Relaxed structures from a DFT study of the intrinsic stacking fault on (111) in a random zinc-blende Cd0.75Zn0.25Te alloy

They can include metastable forms and reference structures, such as a clean host or a free molecule. Learned potentials proposed many of the starting structures, and made any amorphous part.

The alloy (54 Cd, 72 Te and 18 Zn atoms), relaxed in r2SCAN:
144
Lattice="13.669 -7.8918 0 0 15.7836 0 2.2782 1.3153 22.3408" pbc="T T T"
Zn 6.815 1.245 0.335
Cd 9.057 -2.584 0.441
Cd 13.678 -2.606 0.428
Cd 2.35 1.222 0.446
Cd 11.363 1.364 0.503
Cd 4.605 5.193 0.483
Cd 9.097 5.198 0.477
Zn 13.71 5.237 0.474
Cd 11.426 9.172 0.476
Cd 2.269 9.318 0.488
Zn 4.532 13.165 0.462
Cd 6.772 9.22 0.559
Te 6.857 1.284 3.012
Te 13.64 5.124 3.144
Te 4.567 12.993 3.145
Te 13.734 -2.594 3.248
Te 9.14 -2.611 3.269
Te 2.316 1.28 3.267
Te 11.507 1.417 3.335
Te 4.639 5.328 3.321
Te 8.949 5.337 3.311
Te 11.389 9.206 3.299
Te 2.263 9.343 3.323
Te 6.659 9.162 3.388
Cd 6.784 -1.315 4.146
Cd 2.276 14.359 4.1
Cd 13.703 -5.24 4.231
Cd 11.447 -1.273 4.233
Cd 4.643 2.618 4.171
Cd 9.074 2.634 4.179
Zn 13.721 2.661 4.173
Cd 11.386 6.515 4.17
Zn 6.78 6.621 4.2
Zn 4.484 10.516 4.187
Cd 9.032 10.5 4.201
Cd 2.315 6.668 4.269
Te 13.777 2.595 6.864
Te 6.809 6.592 6.862
Te 4.397 10.494 6.876
Te 2.265 14.482 6.928
Te 6.8 -1.194 6.995
Te 9.03 2.513 7.022
Te 4.691 2.576 7.011
Te 11.441 6.554 7.004
Te 9.069 10.535 7.028
Te 13.74 -5.091 7.064
Te 11.512 -1.368 7.061
Te 2.188 6.68 7.11
Cd 9.098 -2.572 7.926
Zn 13.708 -2.57 7.935
Zn 6.834 1.304 7.927
Cd 11.467 1.33 7.917
Cd 9.085 5.23 7.851
Cd 4.534 5.267 7.898
Cd 6.717 9.224 7.907
Cd 11.436 9.25 7.914
Zn 2.244 9.251 7.894
Cd 4.531 13.14 7.93
Cd 2.329 1.323 7.953
Cd 13.73 5.198 7.99
Te 13.687 -2.633 10.59
Te 6.853 1.318 10.59
Te 2.269 9.342 10.613
Te 4.524 5.224 10.728
Te 9.108 5.313 10.68
Te 11.381 9.21 10.743
Te 6.623 9.301 10.748
Te 9.096 -2.586 10.754
Te 2.295 1.098 10.786
Te 11.603 1.458 10.756
Te 13.832 5.21 10.832
Te 4.455 13.083 10.775
Cd 13.725 -5.269 11.64
Cd 11.437 -1.245 11.607
Cd 9.158 2.639 11.585
Cd 11.461 6.535 11.647
Cd 2.253 6.664 11.607
Cd 9.034 10.511 11.643
Zn 4.432 10.558 11.613
Cd 6.757 -1.299 11.663
Cd 4.547 2.561 11.696
Zn 13.801 2.684 11.656
Cd 6.796 6.615 11.655
Zn 2.336 14.384 11.724
Te 13.829 2.698 14.334
Te 4.414 10.558 14.285
Te 11.377 -1.285 14.434
Te 9.126 2.65 14.409
Te 2.239 6.428 14.446
Te 2.44 14.42 14.408
Te 13.789 -5.199 14.467
Te 6.714 -1.209 14.493
Te 4.449 2.547 14.539
Te 6.806 6.532 14.473
Te 11.446 6.579 14.467
Te 9.069 10.503 14.47
Cd 4.488 7.908 15.303
Cd 13.794 7.888 15.326
Zn 2.313 11.883 15.251
Cd 6.725 11.859 15.31
Cd 11.404 -3.952 15.358
Zn 4.539 0.016 15.395
Cd 9.084 0.027 15.431
Cd 13.689 0.047 15.374
Zn 2.299 3.912 15.357
Cd 6.797 3.87 15.449
Cd 11.468 3.907 15.385
Cd 9.111 7.84 15.438
Te 2.291 11.886 17.93
Te 2.276 3.954 18.02
Te 4.725 0.096 18.073
Te 4.507 7.883 18.124
Te 13.702 7.887 18.149
Te 6.81 11.807 18.14
Te 11.34 -3.971 18.179
Te 13.485 0.117 18.203
Te 11.308 3.869 18.235
Te 9.122 0.117 18.266
Te 6.954 3.826 18.284
Te 9.104 7.646 18.262
Cd 13.657 -2.595 19.03
Cd 4.599 5.213 19.039
Cd 2.215 9.273 19.024
Cd 9.065 -2.584 19.116
Cd 2.358 1.31 19.074
Zn 6.898 1.292 19.129
Zn 11.315 1.367 19.134
Zn 9.125 5.119 19.132
Cd 13.663 5.219 19.067
Cd 6.842 9.142 19.087
Cd 11.359 9.142 19.111
Cd 4.539 13.221 19.06
Te 6.943 1.202 21.823
Te 11.32 1.395 21.801
Te 9.127 5.082 21.799
Te 2.273 9.271 21.849
Te 8.968 -2.586 21.946
Te 13.647 -2.633 21.857
Te 4.564 5.205 21.864
Te 13.8 5.341 21.903
Te 6.791 9.183 21.905
Te 11.347 9.201 21.932
Te 4.562 13.319 21.911
Te 2.31 16.954 21.913

The alloy (54 Cd, 72 Te and 18 Zn atoms), relaxed in r2SCAN:
144
Lattice="13.669 -7.8918 0 0 15.7836 0 -2.2782 1.3153 22.3423" pbc="T T T"
Cd 9.059 -2.591 0.405
Cd 2.346 1.219 0.418
Zn 6.811 1.246 0.364
Cd 11.362 1.352 0.446
Cd 9.094 5.194 0.446
Zn 4.522 -2.606 0.473
Cd 4.613 5.19 0.477
Cd -0.013 5.282 0.475
Cd 11.416 9.175 0.453
Cd 2.258 9.33 0.524
Zn 0.047 13.132 0.488
Cd 6.778 9.216 0.577
Te 6.859 1.286 3.049
Te 9.159 -2.621 3.228
Te 2.317 1.267 3.237
Te -0.016 13.022 3.164
Te 4.553 13.02 3.156
Te 11.499 1.395 3.273
Te 0.024 5.289 3.298
Te 4.67 5.317 3.315
Te 8.947 5.329 3.275
Te 11.376 9.209 3.273
Te 6.685 9.161 3.409
Te 2.247 9.371 3.359
Cd 6.817 -1.34 4.127
Cd 11.37 6.516 4.116
Cd 0.036 2.611 4.217
Cd 4.617 2.611 4.186
Cd 9.112 2.639 4.16
Zn 6.808 6.61 4.219
Cd 2.329 6.659 4.187
Zn -0.015 10.549 4.181
Zn 4.507 10.536 4.167
Cd 9.052 10.52 4.231
Cd 2.271 14.382 4.178
Cd 11.404 -1.251 4.282
Te 4.51 10.565 6.841
Te 6.878 6.575 6.885
Te 11.393 6.594 6.945
Te -0.161 10.485 6.871
Te 6.948 -1.36 6.978
Te 2.255 -1.216 7.018
Te 4.508 2.514 7.027
Te 0.129 2.582 7.05
Te 9.208 2.576 7.002
Te 2.265 6.6 7.012
Te 9.173 -5.091 7.062
Te 11.295 -1.216 7.118
Cd 6.835 9.262 7.842
Cd 4.572 -2.591 7.897
Zn 9.127 -2.564 7.907
Zn 2.295 1.303 7.908
Zn 11.374 1.343 7.934
Cd 4.58 5.229 7.864
Cd -0.043 5.266 7.943
Cd 2.199 9.283 7.891
Cd -0.021 13.121 7.942
Cd 11.431 -6.567 7.969
Cd 6.891 1.289 7.979
Cd 9.152 5.238 7.97
Te 9.122 -2.628 10.568
Te 2.303 1.316 10.579
Te 11.397 1.444 10.643
Te 4.549 -2.602 10.725
Te 4.574 5.306 10.69
Te 6.809 9.206 10.682
Te 2.082 9.323 10.737
Te 7.04 1.439 10.802
Te -0.037 5.223 10.767
Te 9.268 5.218 10.821
Te 11.399 8.993 10.799
Te -0.104 13.083 10.785
Cd 9.144 -5.267 11.612
Cd 6.875 -1.269 11.625
Cd 11.352 -1.235 11.625
Cd 4.595 2.635 11.602
Cd 2.255 6.629 11.626
Zn -0.109 10.561 11.628
Cd 2.214 14.478 11.645
Cd -0.004 2.549 11.699
Zn 9.248 2.69 11.651
Zn 11.441 6.492 11.724
Cd 6.911 6.553 11.655
Cd 4.492 10.508 11.654
Te 9.274 2.706 14.332
Te -0.136 10.556 14.297
Te 9.225 -5.198 14.446
Te 6.818 -1.289 14.446
Te 4.563 2.653 14.424
Te 11.553 6.525 14.409
Te 11.344 -1.463 14.46
Te 2.161 -1.212 14.48
Te -0.107 2.542 14.541
Te 2.251 6.535 14.453
Te 6.886 6.591 14.471
Te 4.517 10.503 14.475
Zn 11.407 -3.986 15.35
Zn 11.429 3.99 15.256
Cd -0.064 7.901 15.302
Cd 9.242 7.894 15.32
Cd 2.174 11.861 15.315
Cd 6.852 -3.955 15.369
Zn -0.013 0.011 15.392
Cd 4.522 0.025 15.431
Cd 9.127 0.058 15.376
Cd 6.912 3.915 15.38
Cd 4.545 7.84 15.444
Cd 2.232 3.88 15.452
Te 11.409 3.99 17.936
Te 11.393 -3.945 18.014
Te 0.175 0.091 18.073
Te -0.039 7.88 18.125
Te 9.147 7.888 18.142
Te 2.257 11.804 18.146
Te 8.93 0.126 18.205
Te 6.755 3.874 18.231
Te 6.784 11.817 18.186
Te 4.565 0.113 18.264
Te 2.39 3.829 18.287
Te 4.541 7.645 18.268
Cd 9.111 -2.59 19.013
Cd 11.339 1.374 19.028
Cd 11.474 -6.588 19.069
Cd 4.507 -2.585 19.13
Zn 2.346 1.293 19.128
Zn 6.752 1.372 19.127
Zn 4.567 5.114 19.127
Cd 0.035 5.215 19.056
Cd 9.114 5.223 19.064
Cd 2.284 9.145 19.112
Cd 6.801 9.141 19.099
Cd -0.013 13.219 19.066
Te 9.095 -2.633 21.838
Te 2.39 1.205 21.823
Te 6.747 1.395 21.791
Te 4.567 5.072 21.793
Te 11.4 1.365 21.854
Te -0.005 5.216 21.883
Te 9.252 5.344 21.899
Te 11.414 9.058 21.908
Te 2.227 9.191 21.931
Te 6.783 9.2 21.919
Te 0.004 13.321 21.917
Te 4.398 13.194 21.959

The alloy (54 Cd, 72 Te and 18 Zn atoms), relaxed in r2SCAN:
144
Lattice="13.669 -7.8918 0 0 15.7836 0 0 -2.6306 22.3434" pbc="T T T"
Cd 11.425 -6.61 0.438
Zn 4.522 -2.613 0.442
Cd 9.056 -2.591 0.441
Zn 6.814 1.241 0.361
Cd 0.004 5.276 0.41
Cd 2.337 1.217 0.472
Cd 11.362 1.352 0.461
Cd 4.612 5.2 0.454
Cd 9.101 5.205 0.482
Cd 2.275 9.321 0.524
Zn 0.039 13.14 0.483
Cd 6.776 9.223 0.58
Te 6.857 1.281 3.043
Te 4.556 -2.775 3.119
Te 13.64 5.154 3.156
Te 0.056 5.276 3.229
Te 11.393 -6.57 3.257
Te 9.151 -2.618 3.269
Te 2.286 1.274 3.296
Te 11.507 1.402 3.287
Te 4.654 5.347 3.288
Te 8.961 5.357 3.316
Te 6.678 9.176 3.412
Te 2.277 9.358 3.362
Cd 6.785 -1.344 4.137
Cd 4.618 2.643 4.133
Zn 0.023 10.565 4.126
Cd 9.067 -5.284 4.223
Cd 2.288 -1.43 4.159
Cd 11.46 -1.273 4.222
Cd 9.103 2.647 4.153
Cd 2.308 6.647 4.221
Zn 6.784 6.625 4.212
Cd 11.385 6.552 4.193
Zn 4.514 10.557 4.198
Cd 0 2.653 4.276
Te 13.655 2.673 6.799
Te 6.791 6.59 6.877
Te 4.531 10.654 6.886
Te 2.391 -1.379 6.999
Te 6.756 -1.416 6.989
Te 4.547 2.639 6.966
Te 9.139 2.609 6.99
Te 11.458 6.734 7.033
Te 9.232 -5.314 7.054
Te 13.576 -5.167 7.118
Te 11.509 -1.366 7.052
Te 2.125 6.53 7.05
Zn 11.426 -6.533 7.92
Zn 4.56 -2.643 7.872
Cd 2.242 1.304 7.91
Cd 6.821 1.268 7.907
Cd 4.503 5.291 7.944
Cd 9.132 5.317 7.868
Cd 2.246 9.247 7.887
Cd 6.807 9.248 7.861
Cd 0.038 13.143 7.945
Cd 9.148 -2.63 7.957
Zn 13.642 -2.629 8.006
Cd 11.469 1.31 7.968
Te 4.575 -2.64 10.547
Te 11.402 -6.589 10.579
Te 13.664 -2.521 10.694
Te 2.245 1.266 10.741
Te 6.842 1.351 10.723
Te 9.091 5.265 10.704
Te 2.17 9.151 10.746
Te 6.805 9.237 10.699
Te 9.309 -2.502 10.789
Te 11.563 1.274 10.82
Te 4.368 5.357 10.779
Te 0.012 12.929 10.774
Cd 9.14 -5.217 11.595
Cd 13.636 -5.211 11.64
Cd 6.86 -1.33 11.603
Cd 9.197 2.601 11.646
Zn 2.169 6.627 11.614
Cd 11.436 6.558 11.622
Cd 4.479 10.533 11.641
Cd 2.276 -1.404 11.68
Zn 11.512 -1.255 11.66
Cd 4.519 2.662 11.658
Cd 6.773 6.574 11.66
Zn 0.061 10.438 11.73
Te 11.544 -1.238 14.339
Te 2.141 6.622 14.288
Te 9.093 -5.239 14.425
Te 6.839 -1.302 14.425
Te 0.165 10.474 14.41
Te 13.625 -5.415 14.471
Te 2.173 -1.407 14.528
Te 4.523 2.584 14.478
Te 9.167 2.64 14.466
Te 6.797 6.56 14.481
Te 11.511 6.633 14.452
Te 4.44 10.628 14.473
Cd 11.517 3.942 15.327
Cd 2.209 3.97 15.303
Zn 0.035 7.938 15.254
Cd 4.451 7.92 15.313
Cd 6.804 -3.928 15.435
Cd 11.398 -3.893 15.367
Zn 0.022 -0.046 15.354
Cd 9.181 -0.032 15.388
Cd 6.829 3.893 15.44
Cd 9.137 7.884 15.362
Zn 2.269 11.85 15.39
Cd 4.51 -0.077 15.456
Te 0.012 7.943 17.933
Te 0.001 0.005 18.016
Te 2.235 3.939 18.127
Te 11.425 3.945 18.149
Te 4.534 7.868 18.142
Te 2.455 11.931 18.07
Te 11.207 -3.819 18.199
Te 9.032 -0.073 18.238
Te 9.064 7.868 18.179
Te 6.841 -3.83 18.269
Te 4.677 -0.117 18.29
Te 6.823 3.7 18.265
Cd 11.383 -6.533 19.012
Cd 13.612 -2.564 19.026
Cd 2.32 1.267 19.043
Zn 4.62 -2.649 19.137
Zn 9.031 -2.578 19.133
Zn 6.85 1.172 19.14
Cd 11.387 1.28 19.072
Cd 4.565 5.206 19.091
Cd 9.078 5.197 19.107
Cd 2.259 9.275 19.066
Cd 6.792 9.253 19.123
Cd 0.088 13.145 19.064
Te 11.363 -6.576 21.837
Te 4.659 -2.735 21.833
Te 9.029 -2.558 21.799
Te 6.858 1.13 21.808
Te 2.289 1.249 21.868
Te 11.524 1.398 21.907
Te 0.011 5.321 21.851
Te 4.515 5.251 21.91
Te 9.061 5.256 21.927
Te 2.274 9.369 21.917
Te 0.034 13.007 21.902
Te 6.686 9.25 21.951

The alloy (54 Cd, 72 Te and 18 Zn atoms), relaxed in r2SCAN:
144
Lattice="13.669 -7.8918 0 0 15.7836 0 -2.2782 1.3153 22.3436" pbc="T T T"
Zn 6.807 1.247 0.335
Zn 4.527 -2.607 0.449
Cd 9.093 5.202 0.427
Cd 0.001 5.283 0.432
Cd 11.416 9.166 0.428
Cd 9.057 -2.583 0.461
Cd 2.343 1.216 0.454
Cd 11.37 1.346 0.471
Cd 4.609 5.192 0.505
Cd 2.27 9.321 0.514
Zn 0.053 13.122 0.5
Cd 6.79 9.217 0.577
Te 6.84 1.296 3.012
Te 4.555 13.018 3.128
Te 11.365 9.189 3.247
Te -0.006 13.007 3.178
Te 9.137 -2.606 3.291
Te 2.298 1.274 3.276
Te 11.509 1.386 3.3
Te 0.04 5.293 3.253
Te 4.652 5.332 3.346
Te 8.941 5.347 3.256
Te 2.272 9.359 3.35
Te 6.698 9.165 3.409
Cd 6.775 -1.308 4.135
Cd 9.096 2.649 4.093
Cd 11.374 6.502 4.112
Cd -0.007 2.632 4.192
Cd 4.619 2.62 4.184
Zn 6.804 6.619 4.222
Cd 2.305 6.664 4.231
Zn 0.021 10.527 4.183
Zn 4.523 10.543 4.151
Cd 9.066 10.509 4.239
Cd 2.286 14.371 4.172
Cd 11.435 -1.275 4.281
Te 4.563 10.585 6.814
Te 9.124 2.616 6.918
Te 11.428 6.525 6.936
Te 6.862 6.587 6.881
Te -0.012 10.399 6.867
Te 2.363 -1.271 7.008
Te 6.731 -1.201 6.978
Te 4.538 2.523 7.02
Te -0.12 2.693 7.018
Te 9.242 -5.16 7.065
Te 11.487 -1.345 7.115
Te 2.152 6.648 7.058
Cd 4.555 7.939 7.815
Cd 6.84 -3.886 7.877
Zn 11.428 -3.89 7.921
Cd 0.005 0.016 7.922
Zn 4.536 0 7.885
Cd 2.243 3.944 7.919
Cd 6.841 3.932 7.91
Zn -0.027 7.931 7.918
Cd 9.171 7.907 7.933
Cd 2.237 11.809 7.893
Cd 9.12 -0.001 7.956
Cd 11.423 3.892 7.954
Te 11.417 -3.885 10.58
Te 4.499 -0.031 10.552
Te -0.019 8.082 10.608
Te 2.265 3.931 10.745
Te 7.003 3.872 10.745
Te 4.621 7.868 10.652
Te 2.123 11.761 10.737
Te 6.83 11.834 10.71
Te 9.126 0.186 10.789
Te 11.397 3.967 10.808
Te 9.287 7.799 10.779
Te -0.136 15.712 10.753
Cd 9.178 -5.27 11.617
Cd 6.824 -1.259 11.604
Cd 11.416 -1.255 11.63
Cd 4.617 2.601 11.598
Cd 2.244 6.641 11.574
Cd 4.504 10.505 11.647
Zn -0.086 10.559 11.623
Cd 2.226 14.449 11.642
Cd -0.054 2.601 11.697
Zn 9.207 2.699 11.68
Cd 6.908 6.542 11.658
Zn 11.438 6.503 11.706
Te -0.124 10.555 14.303
Te 6.8 -1.275 14.433
Te 4.578 2.647 14.426
Te 9.259 2.723 14.359
Te 2.236 6.541 14.413
Te 11.555 6.521 14.398
Te 9.239 -5.204 14.457
Te 11.368 -1.479 14.469
Te 2.175 -1.216 14.482
Te -0.128 2.549 14.541
Te 6.879 6.591 14.477
Te 4.518 10.51 14.472
Cd 6.86 -3.946 15.346
Cd 9.132 0.05 15.347
Zn 11.435 3.989 15.256
Cd -0.057 7.905 15.322
Cd 9.243 7.885 15.325
Cd 2.18 11.863 15.333
Zn 11.403 -3.988 15.389
Zn -0.01 0.008 15.374
Cd 2.231 3.883 15.413
Cd 6.902 3.925 15.416
Cd 4.527 7.841 15.423
Cd 4.52 0.031 15.46
Te 11.411 3.993 17.934
Te 11.386 -3.943 18.046
Te 0.174 0.092 18.058
Te -0.038 7.879 18.139
Te 9.15 7.884 18.146
Te 8.929 0.123 18.186
Te 4.533 7.645 18.247
Te 2.262 11.806 18.16
Te 6.786 11.821 18.167
Te 4.564 0.117 18.285
Te 2.392 3.83 18.257
Te 6.753 3.877 18.258
Cd 9.097 -2.583 19.029
Cd 11.332 1.376 19.019
Cd 11.478 -6.595 19.076
Cd 4.518 -2.587 19.136
Zn 2.335 1.301 19.121
Zn 6.761 1.367 19.136
Zn 4.555 5.12 19.126
Cd 0.046 5.208 19.056
Cd 9.119 5.221 19.078
Cd 2.288 9.144 19.116
Cd 6.795 9.143 19.071
Cd -0.014 13.223 19.063
Te 2.379 1.209 21.814
Te 6.756 1.39 21.803
Te 11.402 1.372 21.844
Te 4.558 5.081 21.79
Te 9.083 -2.627 21.854
Te 0.01 5.203 21.884
Te 9.256 5.337 21.914
Te 11.424 9.048 21.916
Te 2.241 9.185 21.935
Te 6.781 9.202 21.891
Te 0.007 13.315 21.914
Te 4.414 13.196 21.964

The alloy (54 Cd, 72 Te and 18 Zn atoms), relaxed in r2SCAN:
144
Lattice="13.669 -7.8918 0 0 15.7836 0 0 -2.6306 22.3406" pbc="T T T"
Zn 6.805 1.252 0.343
Cd 11.417 -6.613 0.447
Zn 4.526 -2.61 0.448
Cd 0 5.285 0.418
Cd 9.056 -2.579 0.455
Cd 2.339 1.221 0.453
Cd 11.366 1.349 0.473
Cd 4.611 5.191 0.497
Cd 9.093 5.204 0.454
Cd 2.272 9.322 0.498
Zn 0.049 13.121 0.512
Cd 6.794 9.222 0.573
Te 6.838 1.302 3.021
Te 4.56 -2.778 3.124
Te 13.661 5.107 3.191
Te 0.05 5.288 3.237
Te 11.374 -6.6 3.268
Te 9.141 -2.599 3.286
Te 2.285 1.273 3.276
Te 11.505 1.387 3.302
Te 4.653 5.323 3.338
Te 8.942 5.343 3.284
Te 2.279 9.354 3.332
Te 6.713 9.17 3.405
Cd 6.771 -1.307 4.126
Cd 9.094 2.642 4.128
Cd 11.377 6.497 4.146
Zn 4.529 10.527 4.146
Cd 9.08 -5.263 4.245
Cd 13.66 -5.247 4.219
Cd 2.294 -1.418 4.156
Cd 4.603 2.613 4.187
Zn 6.792 6.625 4.217
Cd 2.311 6.664 4.212
Zn 0.03 10.509 4.179
Cd 11.451 -1.279 4.259
Te 4.567 10.561 6.809
Te 6.823 6.604 6.875
Te 0.011 10.362 6.862
Te 13.548 -5.167 7.047
Te 2.38 -1.28 6.99
Te 6.725 -1.194 6.967
Te 4.503 2.518 7.024
Te 9.115 2.607 6.957
Te 11.424 6.527 6.973
Te 2.156 6.649 7.039
Te 9.261 -5.124 7.072
Te 11.519 -1.343 7.091
Cd 6.831 -3.882 7.845
Cd 0.034 0.029 7.879
Zn 4.535 -0.002 7.904
Cd 9.141 -0.042 7.929
Cd 6.803 3.943 7.87
Cd 11.459 3.864 7.93
Cd 4.524 7.937 7.884
Cd 9.136 7.932 7.885
Cd 2.246 11.802 7.865
Zn 11.435 -3.851 7.98
Zn 13.663 0.01 7.956
Cd 2.242 3.974 7.963
Te 4.533 -0.019 10.576
Te 6.763 -3.981 10.673
Te 11.414 -3.759 10.657
Te 0.025 0.06 10.702
Te 6.885 3.92 10.696
Te 4.414 7.837 10.731
Te 0.007 7.931 10.674
Te 9.118 7.879 10.72
Te 2.137 11.76 10.705
Te 9.264 -0.091 10.758
Te 11.57 3.845 10.772
Te 2.268 4.12 10.794
Cd 9.143 -5.202 11.587
Cd 6.846 -1.316 11.595
Zn 11.505 -1.255 11.609
Cd 4.545 2.626 11.61
Cd 9.192 2.588 11.645
Zn 2.185 6.658 11.602
Cd 13.644 -5.183 11.681
Cd 2.266 -1.357 11.677
Cd 11.444 6.545 11.65
Cd 6.78 6.573 11.66
Zn 0.05 10.435 11.674
Cd 4.467 10.501 11.681
Te 11.55 -1.228 14.304
Te 2.146 6.637 14.287
Te 9.094 -5.216 14.421
Te 6.843 -1.277 14.42
Te 4.519 2.569 14.44
Te 0.166 10.465 14.372
Te 13.625 -5.416 14.508
Te 2.163 -1.4 14.527
Te 9.163 2.644 14.468
Te 6.792 6.565 14.484
Te 11.508 6.623 14.483
Te 4.445 10.623 14.509
Zn 0.034 7.942 15.246
Cd 11.527 3.924 15.328
Cd 2.222 3.977 15.289
Cd 4.451 7.916 15.344
Cd 6.808 -3.904 15.432
Cd 11.399 -3.873 15.367
Zn 0.015 -0.051 15.382
Cd 9.196 -0.026 15.386
Cd 6.813 3.889 15.423
Cd 9.132 7.9 15.354
Zn 2.259 11.849 15.379
Cd 4.503 -0.077 15.457
Te 0.01 7.941 17.924
Te 0 -0.002 18.042
Te 2.246 3.94 18.116
Te 11.431 3.932 18.149
Te 2.444 11.933 18.062
Te 11.204 -3.818 18.198
Te 9.035 -0.074 18.237
Te 6.819 3.698 18.249
Te 4.535 7.859 18.168
Te 9.063 7.875 18.173
Te 6.842 -3.826 18.267
Te 4.671 -0.118 18.286
Cd 11.379 -6.531 19.022
Cd 13.617 -2.568 19.01
Cd 2.32 1.274 19.048
Zn 4.615 -2.653 19.125
Zn 9.032 -2.576 19.136
Zn 6.846 1.173 19.124
Cd 11.39 1.271 19.083
Cd 4.569 5.193 19.113
Cd 9.079 5.196 19.076
Cd 2.255 9.278 19.057
Cd 6.794 9.259 19.128
Cd 0.083 13.135 19.087
Te 11.359 -6.574 21.849
Te 4.656 -2.736 21.819
Te 9.029 -2.551 21.802
Te 6.845 1.138 21.791
Te 0.008 5.322 21.836
Te 2.289 1.261 21.874
Te 11.529 1.394 21.918
Te 4.524 5.24 21.931
Te 9.065 5.255 21.898
Te 2.279 9.374 21.909
Te 0.029 12.994 21.925
Te 6.692 9.255 21.956

The alloy (54 Cd, 72 Te and 18 Zn atoms), relaxed in r2SCAN:
144
Lattice="13.669 -7.8918 0 0 15.7836 0 2.2782 1.3153 22.3413" pbc="T T T"
Zn 6.806 1.248 0.337
Cd 13.667 -2.61 0.441
Cd 2.338 1.213 0.445
Cd 11.412 9.168 0.446
Zn 4.524 13.173 0.437
Cd 9.056 -2.58 0.461
Cd 11.364 1.346 0.49
Cd 4.606 5.189 0.495
Cd 9.091 5.205 0.455
Zn 13.717 5.23 0.501
Cd 2.27 9.319 0.497
Cd 6.79 9.218 0.57
Te 6.848 1.293 3.013
Te 4.555 13.01 3.111
Te 13.66 5.115 3.179
Te 9.141 -2.59 3.292
Te 13.722 -2.605 3.261
Te 2.288 1.271 3.267
Te 11.512 1.39 3.32
Te 4.653 5.319 3.336
Te 8.95 5.355 3.286
Te 11.36 9.193 3.265
Te 2.281 9.354 3.33
Te 6.703 9.167 3.402
Cd 6.761 -1.314 4.131
Cd 9.094 2.652 4.118
Zn 4.525 10.537 4.138
Cd 13.659 -5.264 4.214
Cd 4.615 2.603 4.169
Zn 13.71 2.633 4.176
Cd 11.387 6.512 4.152
Zn 6.789 6.621 4.217
Cd 2.319 6.667 4.227
Cd 9.059 10.529 4.241
Cd 2.291 14.365 4.15
Cd 11.451 -1.279 4.286
Te 4.559 10.581 6.802
Te 13.706 2.505 6.858
Te 9.102 2.616 6.945
Te 6.814 6.593 6.876
Te 13.544 -5.211 7.042
Te 6.694 -1.221 6.973
Te 4.52 2.487 7.003
Te 11.444 6.547 6.98
Te 2.369 14.495 6.984
Te 11.512 -1.353 7.12
Te 2.174 6.654 7.054
Te 9.222 10.661 7.068
Zn 4.51 -0.021 7.917
Cd 9.106 -0.042 7.886
Zn 13.67 0.04 7.917
Cd 2.252 3.947 7.884
Cd 6.788 3.934 7.893
Cd 11.453 3.871 7.889
Cd 9.13 7.927 7.855
Cd 4.541 7.969 7.886
Cd 2.269 11.818 7.933
Cd 6.804 11.892 7.915
Zn 11.425 -3.896 7.952
Cd 13.725 7.901 7.971
Te 11.405 -3.945 10.615
Te 4.414 -0.072 10.601
Te 13.69 0.201 10.608
Te 9.047 -0.037 10.709
Te 6.816 3.942 10.721
Te 11.563 3.85 10.727
Te 2.312 4.008 10.705
Te 9.158 7.85 10.687
Te 4.549 8.083 10.734
Te 13.843 7.807 10.805
Te 6.672 11.772 10.754
Te 2.284 11.859 10.791
Cd 13.708 -5.263 11.64
Cd 11.442 -1.265 11.565
Cd 9.163 2.633 11.616
Zn 13.767 2.675 11.643
Cd 11.465 6.521 11.641
Cd 6.802 6.617 11.648
Cd 2.256 6.673 11.638
Cd 9.082 10.522 11.607
Cd 6.719 -1.33 11.658
Cd 4.531 2.558 11.687
Zn 4.468 10.578 11.654
Zn 2.346 14.405 11.667
Te 13.82 2.708 14.329
Te 4.434 10.57 14.324
Te 11.383 -1.279 14.402
Te 9.134 2.667 14.44
Te 9.086 10.518 14.443
Te 2.457 14.419 14.369
Te 13.78 -5.208 14.473
Te 6.716 -1.21 14.491
Te 4.434 2.538 14.534
Te 2.238 6.425 14.476
Te 6.795 6.536 14.47
Te 11.442 6.583 14.466
Zn 2.312 11.89 15.243
Cd 4.486 7.913 15.323
Cd 13.807 7.872 15.311
Cd 6.752 11.866 15.331
Cd 11.41 -3.936 15.358
Zn 4.541 0.01 15.394
Cd 9.092 0.029 15.417
Cd 13.682 0.056 15.372
Zn 2.288 3.904 15.368
Cd 6.781 3.871 15.442
Cd 11.476 3.921 15.413
Cd 9.104 7.853 15.419
Te 2.287 11.89 17.925
Te 2.277 3.949 18.031
Te 4.726 0.094 18.07
Te 4.515 7.885 18.143
Te 13.71 7.88 18.136
Te 11.343 -3.96 18.174
Te 13.483 0.124 18.201
Te 9.101 7.649 18.245
Te 6.824 11.807 18.157
Te 9.124 0.117 18.257
Te 6.948 3.831 18.278
Te 11.315 3.877 18.255
Cd 13.661 -2.587 19.03
Cd 2.218 9.276 19.022
Cd 9.076 -2.577 19.132
Cd 2.359 1.302 19.077
Zn 6.9 1.296 19.118
Zn 11.31 1.367 19.135
Zn 9.12 5.124 19.125
Cd 4.597 5.213 19.055
Cd 13.673 5.225 19.089
Cd 6.851 9.143 19.108
Cd 11.362 9.143 19.074
Cd 4.539 13.217 19.052
Te 6.936 1.208 21.811
Te 11.31 1.392 21.802
Te 9.12 5.083 21.792
Te 2.28 9.263 21.848
Te 13.638 -2.629 21.856
Te 4.56 5.203 21.881
Te 13.804 5.336 21.923
Te 6.799 9.183 21.926
Te 11.341 9.199 21.895
Te 4.556 13.315 21.903
Te 2.302 16.941 21.916
Te 8.971 -2.586 21.958
